Relaxed surfaces of AuVO4 (P4/n)

Miller indices refer to the conventional cell with roughly a = 6.3 Å, c = 4.3 Å. A slab's termination, or an adsorbate's site, needn't be the most stable one. Unless it was free, the lattice is the bulk crystal's, which may come from another functional.

A (001) slab (6 Au, 24 O and 6 V atoms), relaxed in r2SCAN:
36
Lattice="6.4486 0 0 0 6.4486 0 0 0 25.6842" pbc="T T F"
O 3.527 1.202 7.278
Au 1.612 1.612 7.336
O 6.146 2.022 7.278
O 2.022 3.527 7.278
O 1.202 6.146 7.278
V 4.836 1.612 8.303
V 1.612 4.836 8.303
O 5.262 0.3 9.318
O 4.411 2.925 9.318
O 0.3 4.411 9.318
Au 4.836 4.836 9.27
O 2.925 5.262 9.318
O 3.524 1.181 11.829
O 6.149 2.043 11.829
O 2.043 3.524 11.829
O 1.181 6.149 11.829
Au 1.612 1.612 11.879
V 4.836 1.612 12.842
V 1.612 4.836 12.842
Au 4.836 4.836 13.805
O 5.267 0.299 13.855
O 4.406 2.925 13.855
O 0.299 4.406 13.855
O 2.925 5.267 13.855
O 3.524 1.187 16.366
Au 1.612 1.612 16.415
O 6.149 2.037 16.366
O 2.037 3.524 16.366
O 1.187 6.149 16.366
V 4.836 1.612 17.381
V 1.612 4.836 17.381
Au 4.836 4.836 18.348
O 5.246 0.303 18.406
O 4.427 2.921 18.406
O 0.303 4.427 18.406
O 2.921 5.246 18.406
